Relaxed structures: R-3m KLaS2(10-14) on R-3m RbSmS2(10-14)

1 cell of KLaS2(10-14) on 1 of RbSmS2(10-14), with [1-210] along [1-210]; the film is strained by +2.6% and −3.1% in the plane and +0.3% along its normal. The learned potential PET-MAD placed the film on the substrate, for up to three pairs of terminations. DFT then relaxed up to 6 Å on each side of the interface, with the rest of the substrate held and the rest of the film rigid, and the same atoms of each slab alone.

The interface (6 K, 6 La, 6 Rb, 24 S and 6 Sm atoms), relaxed in r2SCAN+rVV10:
48
Lattice="4.1383 0 0 0 9.0048 0 0 0 48" pbc="T T F"
Rb 2.074 8.538 7.232
S 0.002 2.267 7.252
Sm 2.068 3.978 7.673
S 0.002 5.889 7.668
S 2.07 4.085 10.3
Rb 0.001 1.409 10.407
Sm 4.138 5.984 10.416
S 2.069 7.82 10.633
S 0 5.892 13.184
Rb 2.069 3.299 13.398
Sm 2.069 7.802 13.398
S 0 0.707 13.611
S 2.069 7.793 16.222
Sm 0 0.699 16.435
Rb 0 5.201 16.435
S 2.069 2.609 16.649
S 0.001 0.638 19.24
Rb 2.069 7.042 19.431
Sm 2.071 2.546 19.463
S 0.001 4.447 19.664
S 2.072 2.499 22.289
Rb 0.008 8.929 22.441
Sm 0.003 4.401 22.478
S 2.073 6.313 22.633
S 0.003 4.385 25.314
K 2.071 1.926 25.484
La 2.072 6.395 25.515
S 0.003 8.421 25.674
S 2.072 6.508 28.419
K 0.004 4.024 28.551
La 0.003 8.531 28.567
S 2.072 1.547 28.707
S 0.005 8.647 31.466
La 2.071 1.667 31.62
K 2.072 6.171 31.62
S 0 3.695 31.776
S 2.074 1.775 34.534
La 0.002 3.8 34.689
K 0.003 8.303 34.688
S 2.07 5.828 34.844
S 0.002 3.905 37.6
K 2.071 1.439 37.737
La 2.071 5.909 37.759
S 4.137 7.957 37.847
S 2.073 6.096 40.627
La 0.002 8.151 40.654
K 0.005 3.532 40.839
S 2.07 1.023 40.892

The strained slab of R-3m KLaS2(10-14) alone (6 K, 6 La and 12 S atoms), relaxed in r2SCAN+rVV10:
24
Lattice="4.1383 0 0 0 9.0048 0 0 0 28.8" pbc="T T F"
S 0.003 4.384 6.649
K 2.071 1.878 6.686
La 2.072 6.27 6.896
S 0.003 8.316 6.904
S 2.072 6.478 9.696
K 0.005 3.983 9.82
La 0.003 8.523 9.788
S 2.072 1.516 9.948
S 0.005 8.6 12.71
La 2.072 1.621 12.865
K 2.072 6.124 12.865
S 0.001 3.648 13.021
S 2.074 1.728 15.779
La 0.003 3.753 15.934
K 0.003 8.256 15.933
S 2.07 5.781 16.089
S 0.003 3.858 18.845
K 2.071 1.392 18.982
La 2.072 5.862 19.004
S 0 7.91 19.092
S 2.074 6.049 21.872
La 0.003 8.104 21.899
S 2.071 0.976 22.137
K 0.006 3.485 22.084
